Relaxed structures from a DFT study of the reaction N-H* + MoO2Cl2 → N-MoO2Cl* + HCl (first ligand exchange) on aminated monoclinic HfO2(001), with 3.8 bridging NH2 and 3.8 bridging OH per nm²

They can include metastable forms and reference structures, such as a clean host or a free molecule. Learned potentials proposed many of the starting structures, and made any amorphous part.

A slab (Cl2H24Hf32MoN8O66), relaxed in r2SCAN+rVV10 with the first 40 atoms held:
133
Lattice="10.179 0 0 0 10.3684 0 0 0 27.5" pbc="T T F"
H 9.373 1.047 6
H 4.284 1.05 6.001
H 4.287 6.232 6
H 9.374 6.232 6.001
H 3.098 2.048 6.49
H 8.188 2.046 6.488
H 3.101 7.231 6.486
H 8.187 7.23 6.488
N 3.767 1.36 6.815
N 8.857 1.359 6.814
N 3.769 6.543 6.813
N 8.856 6.543 6.815
O 4.429 3.962 7.258
O 9.518 3.962 7.258
O 4.428 9.146 7.258
O 9.518 9.146 7.258
H 0.518 0.019 7.366
H 5.608 0.019 7.365
H 0.519 5.203 7.365
H 5.607 5.203 7.37
O 1.145 0.739 7.639
O 6.234 0.739 7.64
O 1.146 5.925 7.638
O 6.234 5.923 7.642
Hf 2.993 4.974 8.156
Hf 8.082 4.974 8.157
Hf 2.992 10.159 8.157
Hf 8.082 10.158 8.157
Hf 5.071 2.413 8.383
Hf 10.161 2.412 8.382
Hf 5.071 7.597 8.383
Hf 10.16 7.596 8.383
O 1.775 3.385 8.637
O 6.864 3.384 8.637
O 1.775 8.568 8.637
O 6.864 8.569 8.637
O 3.574 1.24 9.471
O 8.664 1.239 9.47
O 3.574 6.424 9.47
O 8.663 6.423 9.471
O 4.042 3.897 9.772
O 9.127 3.898 9.777
O 4.039 9.082 9.771
O 9.127 9.079 9.773
O 0.783 1.691 10.327
O 5.87 1.693 10.328
O 0.779 6.876 10.329
O 5.874 6.875 10.33
Hf 2.465 2.778 10.656
Hf 7.55 2.781 10.659
Hf 2.464 7.958 10.65
Hf 7.556 7.959 10.66
Hf 4.694 0.224 11.105
Hf 9.787 0.222 11.107
Hf 4.709 5.401 11.111
Hf 9.786 5.408 11.114
O 1.323 4.308 11.357
O 6.419 4.304 11.379
O 1.318 9.482 11.363
O 6.41 9.485 11.36
O 3.13 1.334 12.042
O 8.214 1.336 12.043
O 3.133 6.516 12.043
O 8.21 6.519 12.073
O 3.631 3.84 12.325
O 8.716 3.847 12.338
O 3.619 9.022 12.32
O 8.713 9.022 12.33
O 0.335 0.866 13.005
O 5.432 0.865 13.007
O 5.433 6.046 13.02
O 0.339 6.052 13.014
Hf 7.151 10.14 13.249
Hf 2.056 4.941 13.264
Hf 7.162 4.96 13.299
Hf 2.05 10.13 13.262
Hf 4.301 2.404 13.717
Hf 9.383 2.41 13.715
Hf 4.26 7.57 13.699
Hf 9.375 7.574 13.741
O 0.916 3.434 13.995
O 6.016 3.452 14.023
O 5.971 8.644 14.013
O 0.873 8.67 14.043
O 2.72 1.27 14.597
O 7.808 1.276 14.603
O 2.696 6.457 14.601
O 7.781 6.461 14.696
O 3.196 3.935 14.886
O 8.324 3.957 14.933
O 3.182 9.113 14.89
O 8.25 9.128 14.894
O 4.962 1.825 15.739
O 10.061 1.791 15.731
O 4.953 6.992 15.714
O 10.046 7.009 15.72
Hf 6.689 7.999 15.929
Hf 1.702 2.729 15.961
Hf 6.782 2.747 15.974
Hf 1.68 7.942 16.008
Hf 3.747 0.209 16.214
Hf 8.849 0.209 16.198
Hf 3.733 5.39 16.224
Hf 8.903 5.401 16.322
O 0.558 4.429 16.577
O 5.642 9.696 16.599
O 5.583 4.404 16.652
O 0.499 9.623 16.737
H 6.263 0.04 16.932
H 1.143 5.127 16.977
H 6.181 5.096 17.004
H 1.13 10.336 17.028
O 2.307 1.207 17.125
O 7.42 1.187 17.127
O 2.309 6.402 17.118
O 7.27 6.388 17.183
N 2.961 3.81 17.544
N 8.036 3.778 17.543
N 3.002 9.004 17.541
N 8.026 8.925 17.592
H 8.746 3.108 17.821
H 3.635 3.136 17.887
H 3.695 8.338 17.874
H 8.899 8.494 17.893
H 7.559 4.019 18.408
H 2.437 4.124 18.354
H 2.499 9.31 18.367
H 7.691 9.512 18.351
O 5.559 7.618 18.733
Cl 9.626 6.334 18.765
Mo 7.085 6.937 19.08
O 6.754 5.461 19.822
Cl 7.829 8.294 20.773

A slab (Cl2H24Hf32MoN8O66), relaxed in r2SCAN+rVV10 with the first 40 atoms held:
133
Lattice="10.179 0 0 0 10.3684 0 0 0 27.5" pbc="T T F"
H 4.284 1.05 6.001
H 9.374 1.047 6
H 4.287 6.232 6
H 9.374 6.232 6.001
H 3.098 2.048 6.49
H 8.188 2.046 6.488
H 3.101 7.232 6.486
H 8.187 7.23 6.488
N 3.767 1.36 6.815
N 8.857 1.359 6.814
N 3.769 6.544 6.813
N 8.856 6.543 6.814
O 4.429 3.962 7.258
O 9.518 3.962 7.258
O 4.428 9.146 7.258
O 9.518 9.146 7.258
H 0.518 0.019 7.366
H 5.608 0.019 7.366
H 0.519 5.203 7.366
H 5.607 5.203 7.37
O 1.145 0.739 7.639
O 6.234 0.739 7.64
O 1.146 5.924 7.638
O 6.234 5.924 7.642
Hf 2.993 4.974 8.156
Hf 8.082 4.974 8.157
Hf 2.992 10.158 8.157
Hf 8.082 10.158 8.157
Hf 5.071 2.412 8.382
Hf 10.161 2.412 8.382
Hf 5.071 7.597 8.382
Hf 10.16 7.596 8.382
O 1.775 3.385 8.637
O 6.864 3.384 8.637
O 1.775 8.568 8.637
O 6.864 8.569 8.637
O 3.574 1.24 9.471
O 8.664 1.239 9.47
O 3.574 6.424 9.47
O 8.663 6.423 9.471
O 4.04 3.897 9.774
O 9.129 3.899 9.776
O 4.038 9.081 9.77
O 9.128 9.079 9.77
O 0.781 1.694 10.329
O 5.871 1.692 10.325
O 0.778 6.878 10.333
O 5.873 6.875 10.328
Hf 2.462 2.781 10.658
Hf 7.551 2.78 10.656
Hf 2.465 7.959 10.653
Hf 7.556 7.957 10.656
Hf 4.692 0.225 11.103
Hf 9.788 0.22 11.102
Hf 4.705 5.404 11.11
Hf 9.791 5.404 11.118
O 1.327 4.312 11.364
O 6.42 4.309 11.369
O 1.322 9.486 11.359
O 6.407 9.482 11.357
O 3.125 1.335 12.044
O 8.218 1.334 12.036
O 3.131 6.516 12.049
O 8.211 6.517 12.076
O 3.631 3.844 12.333
O 8.717 3.843 12.334
O 3.62 9.022 12.321
O 8.711 9.017 12.319
O 0.333 0.857 13.008
O 5.429 0.868 12.997
O 0.335 6.041 13.029
O 5.438 6.054 13.014
Hf 7.15 10.144 13.239
Hf 2.068 4.949 13.281
Hf 7.153 4.951 13.286
Hf 2.052 10.128 13.261
Hf 4.29 2.4 13.717
Hf 9.397 2.41 13.711
Hf 4.266 7.571 13.709
Hf 9.365 7.574 13.732
O 0.933 3.43 13.994
O 6.019 3.431 13.994
O 0.872 8.649 14.024
O 5.963 8.67 14.031
O 2.71 1.271 14.601
O 7.815 1.279 14.587
O 2.705 6.463 14.618
O 7.762 6.457 14.701
O 3.212 3.953 14.919
O 8.32 3.962 14.915
O 3.173 9.116 14.887
O 8.254 9.131 14.869
O 4.971 1.784 15.716
O 10.057 1.817 15.739
O 4.962 6.994 15.708
O 10.005 7.019 15.739
Hf 6.78 2.718 15.94
Hf 6.714 7.991 15.927
Hf 1.702 2.743 15.968
Hf 1.656 7.943 15.986
Hf 3.739 0.199 16.218
Hf 8.844 0.21 16.195
Hf 3.74 5.417 16.29
Hf 8.871 5.389 16.294
O 0.529 4.445 16.57
O 5.596 4.364 16.597
O 0.509 9.639 16.695
O 5.61 9.637 16.683
H 1.133 5.167 16.917
H 6.174 5.06 16.967
H 1.136 10.351 16.995
H 6.239 10.357 16.98
O 2.316 1.213 17.128
O 7.394 1.179 17.109
O 2.219 6.385 17.106
O 7.261 6.375 17.246
N 8.059 3.747 17.523
N 2.963 8.989 17.533
N 8.058 8.962 17.499
N 2.934 3.816 17.567
H 8.811 3.091 17.715
H 8.838 8.382 17.795
H 3.6 3.139 17.922
H 3.64 8.311 17.869
H 7.623 9.317 18.345
H 7.572 3.82 18.412
H 2.409 4.142 18.372
H 2.449 9.293 18.353
Cl 9.623 6.319 18.867
Cl 4.848 6.466 18.877
Mo 7.226 6.438 19.261
O 7.189 5.056 20.225
O 7.267 7.793 20.26

A slab (ClH23Hf32MoN8O66), relaxed in r2SCAN+rVV10 with the first 40 atoms held:
131
Lattice="10.179 0 0 0 10.3684 0 0 0 27.5" pbc="T T F"
H 9.373 1.047 6
H 4.284 1.05 6.001
H 4.287 6.232 6
H 9.374 6.232 6.001
H 3.098 2.048 6.49
H 8.188 2.046 6.488
H 3.101 7.231 6.486
H 8.187 7.23 6.488
N 3.767 1.36 6.815
N 8.857 1.359 6.814
N 3.769 6.543 6.813
N 8.856 6.543 6.815
O 4.429 3.962 7.258
O 9.518 3.962 7.258
O 4.428 9.146 7.258
O 9.518 9.146 7.258
H 0.518 0.019 7.366
H 5.608 0.019 7.365
H 0.519 5.203 7.365
H 5.607 5.203 7.37
O 1.145 0.739 7.639
O 6.234 0.739 7.64
O 1.146 5.925 7.638
O 6.234 5.923 7.642
Hf 2.993 4.974 8.156
Hf 8.082 4.974 8.157
Hf 2.992 10.159 8.157
Hf 8.082 10.158 8.157
Hf 5.071 2.413 8.383
Hf 10.161 2.412 8.382
Hf 5.071 7.597 8.383
Hf 10.16 7.596 8.383
O 1.775 3.385 8.637
O 6.864 3.384 8.637
O 1.775 8.568 8.637
O 6.864 8.569 8.637
O 3.574 1.24 9.471
O 8.664 1.239 9.47
O 3.574 6.424 9.47
O 8.663 6.423 9.471
O 4.038 3.898 9.774
O 9.128 3.896 9.773
O 4.036 9.08 9.777
O 9.132 9.082 9.771
O 0.785 1.688 10.328
O 5.871 1.691 10.325
O 0.782 6.873 10.325
O 5.873 6.874 10.328
Hf 2.465 2.777 10.657
Hf 7.552 2.775 10.654
Hf 2.46 7.963 10.66
Hf 7.557 7.958 10.653
Hf 4.695 0.224 11.107
Hf 9.796 0.22 11.112
Hf 4.693 5.411 11.11
Hf 9.788 5.405 11.108
O 1.317 4.294 11.372
O 6.403 4.296 11.371
O 1.324 9.484 11.382
O 6.412 9.489 11.352
O 8.22 1.333 12.048
O 3.125 6.522 12.047
O 8.218 6.513 12.046
O 3.125 1.334 12.056
O 3.622 3.84 12.329
O 8.707 3.84 12.329
O 3.626 9.032 12.344
O 8.72 9.018 12.319
O 0.338 0.871 13.026
O 5.436 0.872 12.999
O 0.351 6.058 13
O 5.421 6.056 13.015
Hf 7.147 10.128 13.246
Hf 2.064 4.951 13.269
Hf 7.136 4.951 13.262
Hf 2.067 10.141 13.294
Hf 4.279 2.388 13.722
Hf 9.364 2.401 13.719
Hf 4.286 7.601 13.731
Hf 9.396 7.579 13.713
O 0.865 3.49 14.043
O 5.971 3.474 14.044
O 6.007 8.627 14.002
O 0.897 8.658 14.039
O 2.694 1.299 14.637
O 7.777 1.267 14.623
O 2.715 6.468 14.612
O 7.805 6.458 14.61
O 3.179 3.943 14.894
O 8.259 3.939 14.899
O 8.289 9.12 14.873
O 3.191 9.154 14.938
O 4.975 1.786 15.701
O 10.002 1.831 15.747
O 4.98 6.988 15.749
O 10.062 6.984 15.729
Hf 1.639 2.783 15.987
Hf 6.754 2.766 15.971
Hf 1.692 7.939 15.997
Hf 6.795 7.885 15.951
Hf 8.877 0.167 16.194
Hf 3.748 5.392 16.228
Hf 8.852 5.383 16.233
H 6.149 0.056 16.346
Hf 3.684 0.277 16.332
O 5.615 9.63 16.555
O 5.624 4.445 16.677
O 0.514 4.461 16.731
O 0.506 9.616 16.699
H 6.233 5.146 17.021
H 1.148 5.179 17.013
H 1.115 10.356 17.003
O 7.361 1.137 17.144
O 2.148 1.221 17.131
O 2.307 6.391 17.13
O 7.445 6.412 17.15
N 2.981 3.808 17.533
N 8.059 3.768 17.54
N 7.993 9.061 17.54
N 2.965 8.989 17.572
H 3.667 3.132 17.853
H 8.753 3.1 17.857
H 3.675 8.342 17.901
H 8.547 8.378 18.051
H 2.477 4.101 18.363
H 7.555 4.058 18.372
H 2.475 9.289 18.409
Cl 4.813 1.189 18.75
Mo 6.722 10.044 18.719
O 5.827 8.733 19.321
O 7.652 0.25 20.003

A slab (ClH23Hf32MoN8O66), relaxed in r2SCAN+rVV10 with the first 40 atoms held:
131
Lattice="10.179 0 0 0 10.3684 0 0 0 27.5" pbc="T T F"
H 9.373 1.047 6
H 4.284 1.05 6.001
H 4.287 6.232 6
H 9.374 6.232 6.001
H 3.098 2.048 6.49
H 8.188 2.046 6.488
H 3.101 7.231 6.486
H 8.187 7.23 6.488
N 3.767 1.36 6.815
N 8.857 1.359 6.814
N 3.769 6.543 6.813
N 8.856 6.543 6.815
O 4.429 3.962 7.258
O 9.518 3.962 7.258
O 4.428 9.146 7.258
O 9.518 9.146 7.258
H 0.518 0.019 7.366
H 5.608 0.019 7.365
H 0.519 5.203 7.365
H 5.607 5.203 7.37
O 1.145 0.739 7.639
O 6.234 0.739 7.64
O 1.146 5.925 7.638
O 6.234 5.923 7.642
Hf 2.993 4.974 8.156
Hf 8.082 4.974 8.157
Hf 2.992 10.159 8.157
Hf 8.082 10.158 8.157
Hf 5.071 2.413 8.383
Hf 10.161 2.412 8.382
Hf 5.071 7.597 8.383
Hf 10.16 7.596 8.383
O 1.775 3.385 8.637
O 6.864 3.384 8.637
O 1.775 8.568 8.637
O 6.864 8.569 8.637
O 3.574 1.24 9.471
O 8.664 1.239 9.47
O 3.574 6.424 9.47
O 8.663 6.423 9.471
O 4.037 3.898 9.774
O 9.128 3.895 9.772
O 4.034 9.08 9.78
O 9.135 9.082 9.77
O 0.788 1.685 10.326
O 5.868 1.695 10.327
O 0.783 6.871 10.323
O 5.871 6.877 10.328
Hf 7.557 7.957 10.65
Hf 2.466 2.778 10.659
Hf 7.553 2.774 10.652
Hf 2.458 7.965 10.663
Hf 4.695 0.225 11.108
Hf 9.802 0.219 11.113
Hf 4.691 5.413 11.111
Hf 9.788 5.404 11.106
O 6.418 9.496 11.338
O 1.314 4.29 11.374
O 6.404 4.301 11.361
O 1.325 9.481 11.391
O 8.222 1.33 12.047
O 3.122 6.526 12.05
O 8.219 6.512 12.043
O 3.123 1.334 12.064
O 3.618 3.842 12.328
O 8.704 3.835 12.326
O 8.724 9.017 12.316
O 3.628 9.037 12.351
O 0.341 0.874 13.027
O 5.437 0.867 12.998
O 0.354 6.061 12.994
O 5.417 6.056 13.012
Hf 7.134 4.952 13.25
Hf 7.152 10.123 13.232
Hf 2.062 4.95 13.27
Hf 2.074 10.146 13.313
Hf 4.273 2.382 13.724
Hf 9.357 2.392 13.722
Hf 4.281 7.606 13.734
Hf 9.403 7.58 13.709
O 5.963 3.483 14.03
O 6.024 8.606 13.971
O 0.896 8.665 14.046
O 0.85 3.496 14.051
O 7.763 1.254 14.621
O 7.816 6.449 14.602
O 2.711 6.47 14.614
O 2.677 1.313 14.659
O 3.169 3.946 14.893
O 8.256 3.938 14.893
O 8.296 9.115 14.881
O 3.188 9.162 14.957
O 4.971 1.792 15.673
O 4.99 6.974 15.742
O 10.069 6.975 15.717
O 9.983 1.822 15.752
Hf 6.815 7.855 15.921
H 6.044 0.025 16.023
Hf 1.621 2.78 15.987
Hf 6.742 2.791 15.956
Hf 1.686 7.945 15.996
Hf 8.833 0.169 16.219
Hf 3.745 5.388 16.225
Hf 8.867 5.375 16.229
Hf 3.661 0.313 16.407
O 5.621 9.609 16.417
O 0.526 4.463 16.743
O 5.623 4.452 16.692
O 0.454 9.601 16.725
H 1.163 5.185 17.018
H 6.235 5.151 17.031
H 1.061 10.338 17.033
O 7.33 1.203 17.134
O 2.309 6.385 17.13
O 2.102 1.228 17.169
O 7.471 6.415 17.153
N 3.003 3.784 17.533
N 8.069 3.782 17.538
N 2.926 8.977 17.584
N 7.819 9.135 17.554
H 3.681 3.096 17.846
H 8.746 3.094 17.849
H 3.624 8.312 17.903
O 4.857 0.768 18.19
H 8.202 8.436 18.188
H 2.495 4.065 18.365
H 7.569 4.074 18.371
H 2.441 9.271 18.426
Mo 6.334 10.174 18.498
O 5.682 8.764 19.163
Cl 7.406 0.762 20.264

A slab (ClH23Hf32MoN8O66), relaxed in r2SCAN+rVV10 with the first 40 atoms held:
131
Lattice="10.179 0 0 0 10.3684 0 0 0 27.5" pbc="T T F"
H 4.284 1.05 6.001
H 9.374 1.047 6
H 4.287 6.232 6
H 9.374 6.232 6.001
H 3.098 2.048 6.49
H 8.188 2.046 6.488
H 3.101 7.232 6.486
H 8.187 7.23 6.488
N 3.767 1.36 6.815
N 8.857 1.359 6.814
N 3.769 6.544 6.813
N 8.856 6.543 6.814
O 4.429 3.962 7.258
O 9.518 3.962 7.258
O 4.428 9.146 7.258
O 9.518 9.146 7.258
H 0.518 0.019 7.366
H 5.608 0.019 7.366
H 0.519 5.203 7.366
H 5.607 5.203 7.37
O 1.145 0.739 7.639
O 6.234 0.739 7.64
O 1.146 5.924 7.638
O 6.234 5.924 7.642
Hf 2.993 4.974 8.156
Hf 8.082 4.974 8.157
Hf 2.992 10.158 8.157
Hf 8.082 10.158 8.157
Hf 5.071 2.412 8.382
Hf 10.161 2.412 8.382
Hf 5.071 7.597 8.382
Hf 10.16 7.596 8.382
O 1.775 3.385 8.637
O 6.864 3.384 8.637
O 1.775 8.568 8.637
O 6.864 8.569 8.637
O 3.574 1.24 9.471
O 8.664 1.239 9.47
O 3.574 6.424 9.47
O 8.663 6.423 9.471
O 4.036 3.897 9.773
O 9.129 3.895 9.771
O 4.035 9.082 9.778
O 9.135 9.083 9.768
O 0.786 1.688 10.329
O 5.865 1.7 10.332
O 0.782 6.873 10.325
O 5.869 6.88 10.332
Hf 7.557 7.959 10.648
Hf 2.466 2.777 10.658
Hf 7.554 2.774 10.653
Hf 2.459 7.965 10.662
Hf 4.694 0.224 11.108
Hf 9.802 0.218 11.114
Hf 4.691 5.41 11.109
Hf 9.79 5.401 11.104
O 6.425 9.51 11.327
O 1.318 4.293 11.37
O 6.407 4.302 11.358
O 1.329 9.489 11.383
O 3.122 6.525 12.048
O 8.218 6.511 12.04
O 3.123 1.335 12.064
O 8.22 1.33 12.056
O 3.619 3.837 12.328
O 8.706 3.832 12.324
O 3.63 9.036 12.343
O 8.726 9.015 12.308
O 0.337 0.868 13.035
O 5.431 0.86 13.013
O 5.41 6.038 13.01
O 0.348 6.051 12.996
Hf 7.139 4.96 13.245
Hf 7.152 10.119 13.227
Hf 2.062 4.948 13.269
Hf 2.077 10.144 13.308
Hf 4.268 2.385 13.726
Hf 9.355 2.39 13.727
Hf 4.289 7.603 13.726
Hf 9.401 7.579 13.702
O 6.052 8.566 13.921
O 0.853 3.485 14.044
O 5.963 3.486 14.035
O 0.901 8.654 14.024
O 7.744 1.252 14.648
O 2.712 6.466 14.609
O 7.815 6.453 14.601
O 2.688 1.308 14.657
O 3.169 3.946 14.892
O 8.256 3.945 14.884
O 8.302 9.117 14.87
O 3.188 9.157 14.942
O 4.97 1.82 15.704
O 4.99 6.976 15.727
O 10.072 6.982 15.709
H 6.008 0.035 15.843
O 9.973 1.83 15.761
Hf 6.735 2.821 15.942
Hf 6.807 7.871 15.932
Hf 1.625 2.778 15.988
Hf 1.691 7.943 15.978
Hf 8.84 0.154 16.212
Hf 3.747 5.394 16.223
Hf 8.871 5.389 16.22
O 5.627 9.634 16.293
Hf 3.675 0.298 16.402
O 0.529 4.466 16.735
O 5.634 4.473 16.691
O 0.465 9.619 16.679
H 1.165 5.185 17.015
H 6.245 5.175 17.031
H 1.076 10.358 16.987
O 2.312 6.39 17.126
O 7.485 6.425 17.148
O 2.106 1.224 17.158
O 7.33 1.22 17.184
N 3.005 3.786 17.53
N 8.073 3.783 17.521
N 7.847 9.151 17.55
N 2.904 8.983 17.566
H 3.68 3.094 17.844
H 8.768 3.108 17.821
H 3.598 8.318 17.894
O 4.847 0.737 18.219
H 8.312 8.517 18.195
H 2.502 4.071 18.363
H 7.585 4.073 18.362
H 2.417 9.284 18.405
Mo 6.447 10.344 18.481
Cl 5.607 8.289 19.284
O 7.102 0.57 19.906

A slab (ClH23Hf32MoN8O66), relaxed in r2SCAN+rVV10 with the first 40 atoms held:
131
Lattice="10.179 0 0 0 10.3684 0 0 0 27.5" pbc="T T F"
H 9.373 1.047 6
H 4.284 1.05 6.001
H 4.287 6.232 6
H 9.374 6.232 6.001
H 3.098 2.048 6.49
H 8.188 2.046 6.488
H 3.101 7.231 6.486
H 8.187 7.23 6.488
N 3.767 1.36 6.815
N 8.857 1.359 6.814
N 3.769 6.543 6.813
N 8.856 6.543 6.815
O 4.429 3.962 7.258
O 9.518 3.962 7.258
O 4.428 9.146 7.258
O 9.518 9.146 7.258
H 0.518 0.019 7.366
H 5.608 0.019 7.365
H 0.519 5.203 7.365
H 5.607 5.203 7.37
O 1.145 0.739 7.639
O 6.234 0.739 7.64
O 1.146 5.925 7.638
O 6.234 5.923 7.642
Hf 2.993 4.974 8.156
Hf 8.082 4.974 8.157
Hf 2.992 10.159 8.157
Hf 8.082 10.158 8.157
Hf 5.071 2.413 8.383
Hf 10.161 2.412 8.382
Hf 5.071 7.597 8.383
Hf 10.16 7.596 8.383
O 1.775 3.385 8.637
O 6.864 3.384 8.637
O 1.775 8.568 8.637
O 6.864 8.569 8.637
O 3.574 1.24 9.471
O 8.664 1.239 9.47
O 3.574 6.424 9.47
O 8.663 6.423 9.471
O 4.037 3.895 9.775
O 9.128 3.898 9.776
O 4.039 9.083 9.772
O 9.129 9.081 9.774
O 0.783 1.688 10.325
O 5.871 1.694 10.329
O 0.783 6.871 10.328
O 5.871 6.876 10.329
Hf 2.463 2.776 10.659
Hf 7.555 2.775 10.656
Hf 2.463 7.962 10.652
Hf 7.554 7.961 10.658
Hf 4.698 0.224 11.108
Hf 9.789 0.222 11.11
Hf 4.7 5.404 11.107
Hf 9.787 5.408 11.113
O 1.317 4.296 11.376
O 6.413 4.297 11.368
O 1.316 9.481 11.37
O 6.418 9.496 11.358
O 3.13 1.335 12.046
O 3.126 6.516 12.044
O 8.218 6.518 12.049
O 8.216 1.331 12.052
O 3.625 3.841 12.337
O 8.715 3.836 12.336
O 3.62 9.026 12.318
O 8.718 9.024 12.332
O 0.344 0.874 13.01
O 5.428 0.868 13.021
O 5.43 6.043 13.002
O 0.339 6.056 13.02
Hf 2.052 4.943 13.278
Hf 7.149 4.948 13.268
Hf 2.061 10.139 13.267
Hf 7.151 10.142 13.263
Hf 4.296 2.41 13.729
Hf 9.378 2.396 13.729
Hf 4.267 7.569 13.693
Hf 9.385 7.593 13.728
O 0.891 3.461 14.043
O 5.993 3.469 14.044
O 5.988 8.623 13.979
O 0.891 8.666 14.046
O 2.719 1.281 14.61
O 7.801 1.278 14.627
O 2.698 6.461 14.608
O 7.801 6.456 14.618
O 3.189 3.944 14.911
O 8.289 3.939 14.913
O 3.202 9.125 14.888
O 8.263 9.138 14.895
O 4.961 6.979 15.684
O 4.963 1.844 15.767
O 10.053 1.791 15.757
O 10.055 7.014 15.764
Hf 6.725 7.942 15.901
Hf 1.688 2.747 15.997
Hf 6.773 2.769 16.009
Hf 1.699 7.95 15.997
Hf 3.767 0.215 16.221
Hf 3.748 5.398 16.245
Hf 8.868 5.385 16.232
Hf 8.827 0.217 16.251
O 5.675 9.674 16.59
O 0.534 4.453 16.677
O 5.621 4.464 16.697
O 0.516 9.626 16.727
H 1.153 5.169 16.989
H 1.141 10.34 17.026
H 6.277 10.365 16.977
O 2.321 1.213 17.131
H 6.217 5.165 17.054
O 2.303 6.406 17.131
O 7.446 6.453 17.145
O 7.422 1.231 17.161
H 8.993 8.309 17.422
N 3.03 9.002 17.539
N 2.975 3.816 17.564
N 8.072 3.848 17.577
N 8.136 8.861 17.557
H 3.645 3.132 17.896
H 8.733 3.156 17.914
H 3.729 8.337 17.865
H 2.465 4.132 18.381
H 7.587 4.19 18.4
H 2.528 9.303 18.368
O 5.615 7.497 18.672
Mo 7.254 7.892 19.01
O 8.124 6.653 19.77
Cl 7.115 9.555 20.555
